Relaxed structures from a DFT study of cyclo[C(CCH)CHCHCHCH] adsorbed on Mo(110)

They can include metastable forms and reference structures, such as a clean host or a free molecule. Learned potentials proposed many of the starting structures, and made any amorphous part.

A slab (C7H5Mo64), relaxed in rev-vdW-DF2 with the first 32 atoms held:
76
Lattice="10.9074 0 0 -3.6358 10.2836 0 0 0 22.5" pbc="T T F"
Mo 0 0 6
Mo 2.727 0 6
Mo 5.454 0 6
Mo 8.181 0 6
Mo -0.909 2.571 6
Mo 1.818 2.571 6
Mo 4.545 2.571 6
Mo 7.272 2.571 6
Mo -1.818 5.142 6
Mo 0.909 5.142 6
Mo 3.636 5.142 6
Mo 6.363 5.142 6
Mo -2.727 7.713 6
Mo 0 7.713 6
Mo 2.727 7.713 6
Mo 5.454 7.713 6
Mo 0.909 1.285 8.226
Mo 3.636 1.285 8.226
Mo 6.363 1.285 8.226
Mo 9.089 1.285 8.226
Mo 0 3.856 8.226
Mo 2.727 3.856 8.226
Mo 5.454 3.856 8.226
Mo 8.181 3.856 8.226
Mo -0.909 6.427 8.226
Mo 1.818 6.427 8.226
Mo 4.545 6.427 8.226
Mo 7.272 6.427 8.226
Mo -1.818 8.998 8.226
Mo 0.909 8.998 8.226
Mo 3.636 8.998 8.226
Mo 6.363 8.998 8.226
Mo 9.995 2.546 10.445
Mo 3.646 5.177 10.433
Mo 2.735 7.741 10.435
Mo 7.255 10.256 10.434
Mo 5.431 0.015 10.481
Mo 8.171 0 10.461
Mo 1.81 2.554 10.485
Mo 4.544 2.575 10.459
Mo 7.27 2.568 10.456
Mo -1.797 5.125 10.49
Mo 0.916 5.138 10.484
Mo 6.372 5.136 10.463
Mo -2.72 7.703 10.465
Mo 0.012 7.705 10.475
Mo 5.459 7.713 10.468
Mo -0.926 10.275 10.452
Mo 0.927 1.313 12.636
Mo 6.387 1.292 12.61
Mo 9.084 1.294 12.584
Mo 5.487 3.842 12.6
Mo 8.17 3.846 12.617
Mo 2.791 3.863 12.578
Mo 7.284 6.421 12.611
Mo 4.567 6.457 12.58
Mo -1.791 8.972 12.596
Mo 0.906 9.015 12.606
Mo 3.624 8.98 12.596
Mo 6.372 9.008 12.577
Mo -0.054 3.775 12.735
Mo -0.926 6.429 12.669
Mo 1.844 6.445 12.671
Mo 3.644 1.233 12.795
C 1.551 4.809 14.109
C 0.321 5.531 14.188
C 1.103 2.388 14.705
C 2.012 3.58 14.712
C 2.015 1.217 14.769
C 3.379 3.137 14.82
C 3.398 1.681 14.948
H 1.695 0.286 15.243
H 4.198 3.777 15.159
H -0.083 5.723 15.196
H 0.206 2.392 15.336
H 4.103 1.158 15.595

A slab (C7H5Mo64), relaxed in rev-vdW-DF2 with the first 32 atoms held:
76
Lattice="10.9074 0 0 -3.6358 10.2836 0 0 0 22.5" pbc="T T F"
Mo 0 0 6
Mo 2.727 0 6
Mo 5.454 0 6
Mo 8.181 0 6
Mo -0.909 2.571 6
Mo 1.818 2.571 6
Mo 4.545 2.571 6
Mo 7.272 2.571 6
Mo -1.818 5.142 6
Mo 0.909 5.142 6
Mo 3.636 5.142 6
Mo 6.363 5.142 6
Mo -2.727 7.713 6
Mo 0 7.713 6
Mo 2.727 7.713 6
Mo 5.454 7.713 6
Mo 0.909 1.285 8.226
Mo 3.636 1.285 8.226
Mo 6.363 1.285 8.226
Mo 9.089 1.285 8.226
Mo 0 3.856 8.226
Mo 2.727 3.856 8.226
Mo 5.454 3.856 8.226
Mo 8.181 3.856 8.226
Mo -0.909 6.427 8.226
Mo 1.818 6.427 8.226
Mo 4.545 6.427 8.226
Mo 7.272 6.427 8.226
Mo -1.818 8.998 8.226
Mo 0.909 8.998 8.226
Mo 3.636 8.998 8.226
Mo 6.363 8.998 8.226
Mo 2.75 0.011 10.445
Mo 5.474 0.025 10.434
Mo 6.339 5.125 10.435
Mo 9.06 5.121 10.434
Mo -0.9 2.564 10.463
Mo 1.82 2.574 10.457
Mo 4.542 2.58 10.461
Mo 7.273 2.566 10.468
Mo 0.904 5.141 10.459
Mo 3.614 5.158 10.481
Mo -2.72 7.708 10.484
Mo 0.014 7.726 10.485
Mo 2.729 7.732 10.451
Mo 5.465 7.704 10.476
Mo -3.613 10.27 10.49
Mo 4.556 10.281 10.464
Mo 0.916 1.3 12.616
Mo 3.627 1.288 12.584
Mo 6.357 1.274 12.577
Mo 9.1 1.277 12.611
Mo 0.025 3.831 12.6
Mo 2.73 3.832 12.61
Mo 8.161 3.827 12.58
Mo 5.468 3.875 12.597
Mo -0.894 6.366 12.578
Mo 4.529 6.426 12.606
Mo 0.89 8.972 12.636
Mo 3.669 8.982 12.596
Mo 7.265 6.399 12.671
Mo 6.355 9.015 12.668
Mo -1.759 9.077 12.734
Mo 1.87 6.437 12.794
C -2.198 7.221 14.11
C 7.619 8.142 14.188
C -0.887 7.195 14.712
C -0.061 8.447 14.704
C -0.017 6.051 14.822
C 1.345 7.973 14.769
C 1.364 6.514 14.949
H -0.352 5.067 15.159
H 7.303 8.462 15.195
H 2.117 8.582 15.245
H -0.361 9.291 15.337
H 2.093 6.02 15.593

A slab (C7H5Mo64), relaxed in rev-vdW-DF2 with the first 32 atoms held:
76
Lattice="10.9074 0 0 -3.6358 10.2836 0 0 0 22.5" pbc="T T F"
Mo 0 0 6
Mo 2.727 0 6
Mo 5.454 0 6
Mo 8.181 0 6
Mo -0.909 2.571 6
Mo 1.818 2.571 6
Mo 4.545 2.571 6
Mo 7.272 2.571 6
Mo -1.818 5.142 6
Mo 0.909 5.142 6
Mo 3.636 5.142 6
Mo 6.363 5.142 6
Mo -2.727 7.713 6
Mo 0 7.713 6
Mo 2.727 7.713 6
Mo 5.454 7.713 6
Mo 0.909 1.285 8.226
Mo 3.636 1.285 8.226
Mo 6.363 1.285 8.226
Mo 9.089 1.285 8.226
Mo 0 3.856 8.226
Mo 2.727 3.856 8.226
Mo 5.454 3.856 8.226
Mo 8.181 3.856 8.226
Mo -0.909 6.427 8.226
Mo 1.818 6.427 8.226
Mo 4.545 6.427 8.226
Mo 7.272 6.427 8.226
Mo -1.818 8.998 8.226
Mo 0.909 8.998 8.226
Mo 3.636 8.998 8.226
Mo 6.363 8.998 8.226
Mo 0.015 0.011 10.44
Mo 8.207 0.024 10.449
Mo 7.283 2.595 10.437
Mo 3.629 5.124 10.441
Mo -0.019 7.693 10.438
Mo 2.713 7.68 10.449
Mo 5.454 0 10.462
Mo -0.908 2.579 10.476
Mo 1.823 2.567 10.474
Mo 4.552 2.568 10.482
Mo 0.901 5.137 10.475
Mo 9.077 5.149 10.47
Mo 6.348 5.15 10.475
Mo 5.458 7.711 10.462
Mo 8.167 7.723 10.476
Mo -0.905 10.278 10.482
Mo 3.623 9.009 12.542
Mo 0.925 1.272 12.604
Mo 6.344 1.32 12.649
Mo 9.091 1.285 12.596
Mo 2.743 3.841 12.603
Mo 8.153 3.841 12.605
Mo -0.012 3.866 12.602
Mo 5.427 3.873 12.615
Mo 1.822 6.428 12.602
Mo 7.305 6.403 12.625
Mo -0.905 6.458 12.603
Mo -1.849 9.015 12.616
Mo 0.867 9.003 12.644
Mo 3.635 1.285 12.708
Mo 4.563 6.431 12.685
Mo 6.358 8.967 12.687
C 2.456 9.825 14.102
C 4.94 0.358 14.24
C 3.53 9.041 14.722
C 3.553 7.573 14.751
C 4.934 9.467 14.768
C 4.911 7.121 14.919
C 5.777 8.309 14.923
H 2.673 6.984 15.037
H 8.862 0.197 15.067
H 4.585 0.604 15.254
H 5.174 6.201 15.442
H 6.736 8.332 15.442

A slab (C7H5Mo64), relaxed in rev-vdW-DF2 with the first 32 atoms held:
76
Lattice="10.9074 0 0 -3.6358 10.2836 0 0 0 22.5" pbc="T T F"
Mo 0 0 6
Mo 2.727 0 6
Mo 5.454 0 6
Mo 8.181 0 6
Mo -0.909 2.571 6
Mo 1.818 2.571 6
Mo 4.545 2.571 6
Mo 7.272 2.571 6
Mo -1.818 5.142 6
Mo 0.909 5.142 6
Mo 3.636 5.142 6
Mo 6.363 5.142 6
Mo -2.727 7.713 6
Mo 0 7.713 6
Mo 2.727 7.713 6
Mo 5.454 7.713 6
Mo 0.909 1.285 8.226
Mo 3.636 1.285 8.226
Mo 6.363 1.285 8.226
Mo 9.089 1.285 8.226
Mo 0 3.856 8.226
Mo 2.727 3.856 8.226
Mo 5.454 3.856 8.226
Mo 8.181 3.856 8.226
Mo -0.909 6.427 8.226
Mo 1.818 6.427 8.226
Mo 4.545 6.427 8.226
Mo 7.272 6.427 8.226
Mo -1.818 8.998 8.226
Mo 0.909 8.998 8.226
Mo 3.636 8.998 8.226
Mo 6.363 8.998 8.226
Mo 2.753 0.024 10.45
Mo 5.469 0.011 10.44
Mo 1.83 2.595 10.437
Mo 9.083 5.124 10.44
Mo 5.435 7.693 10.437
Mo 8.167 7.68 10.449
Mo 0 0 10.462
Mo -0.902 2.568 10.482
Mo 4.546 2.579 10.476
Mo 7.276 2.567 10.474
Mo 3.624 5.15 10.47
Mo 6.355 5.137 10.475
Mo 0.894 5.151 10.475
Mo 0.004 7.711 10.462
Mo 2.713 7.724 10.475
Mo 4.549 10.278 10.482
Mo -1.831 9.008 12.543
Mo 0.89 1.321 12.648
Mo 3.637 1.284 12.598
Mo 6.38 1.272 12.603
Mo 2.7 3.841 12.604
Mo 8.197 3.843 12.603
Mo -0.027 3.875 12.616
Mo 5.441 3.866 12.603
Mo 1.851 6.403 12.625
Mo 7.275 6.427 12.6
Mo 4.549 6.458 12.604
Mo 3.606 9.016 12.616
Mo 6.321 9.003 12.646
Mo 9.088 1.286 12.708
Mo -0.887 6.433 12.685
Mo 0.907 8.97 12.687
C -2.997 9.828 14.102
C 10.394 0.36 14.241
C -1.916 9.054 14.723
C -1.879 7.586 14.755
C -0.515 9.493 14.763
C -0.516 7.147 14.919
C 0.34 8.343 14.921
H 8.154 6.989 15.045
H 3.403 0.227 15.058
H 10.041 0.609 15.254
H -0.242 6.229 15.44
H 1.296 8.377 15.444

A slab (C7H5Mo64), relaxed in rev-vdW-DF2 with the first 32 atoms held:
76
Lattice="10.9074 0 0 -3.6358 10.2836 0 0 0 22.5" pbc="T T F"
Mo 0 0 6
Mo 2.727 0 6
Mo 5.454 0 6
Mo 8.181 0 6
Mo -0.909 2.571 6
Mo 1.818 2.571 6
Mo 4.545 2.571 6
Mo 7.272 2.571 6
Mo -1.818 5.142 6
Mo 0.909 5.142 6
Mo 3.636 5.142 6
Mo 6.363 5.142 6
Mo -2.727 7.713 6
Mo 0 7.713 6
Mo 2.727 7.713 6
Mo 5.454 7.713 6
Mo 0.909 1.285 8.226
Mo 3.636 1.285 8.226
Mo 6.363 1.285 8.226
Mo 9.089 1.285 8.226
Mo 0 3.856 8.226
Mo 2.727 3.856 8.226
Mo 5.454 3.856 8.226
Mo 8.181 3.856 8.226
Mo -0.909 6.427 8.226
Mo 1.818 6.427 8.226
Mo 4.545 6.427 8.226
Mo 7.272 6.427 8.226
Mo -1.818 8.998 8.226
Mo 0.909 8.998 8.226
Mo 3.636 8.998 8.226
Mo 6.363 8.998 8.226
Mo 2.73 0.008 10.444
Mo 1.832 2.561 10.443
Mo 0.045 7.731 10.437
Mo 7.269 10.275 10.449
Mo 5.452 0.018 10.471
Mo 4.545 2.579 10.461
Mo 7.271 2.561 10.463
Mo 9.988 2.556 10.458
Mo 6.372 5.136 10.491
Mo 9.081 5.142 10.476
Mo 0.9 5.162 10.456
Mo 3.605 5.161 10.495
Mo -2.72 7.709 10.465
Mo 2.734 7.716 10.464
Mo 5.457 7.704 10.464
Mo 4.542 10.277 10.468
Mo -0.039 3.74 12.54
Mo 0.917 1.247 12.59
Mo 3.63 1.298 12.613
Mo 6.382 1.326 12.61
Mo 9.078 1.269 12.594
Mo 2.72 3.817 12.604
Mo 5.467 3.852 12.607
Mo 4.55 6.404 12.621
Mo -0.911 6.533 12.605
Mo -1.862 9.05 12.59
Mo 0.9 9.048 12.565
Mo 3.641 8.996 12.571
Mo 6.366 8.966 12.612
Mo 8.202 3.879 12.744
Mo 7.249 6.424 12.667
Mo 1.833 6.49 12.962
C -0.984 4.919 14.098
C 8.638 5.598 14.175
C 1.626 4.903 14.629
C 0.265 5.494 14.639
H 1.812 3.815 14.765
C 0.466 6.886 14.993
C 2.566 5.917 15.073
H 8.338 6.02 15.151
H -0.336 7.607 15.151
C 1.846 7.131 15.254
H 3.595 5.723 15.373
H 2.255 8.07 15.622
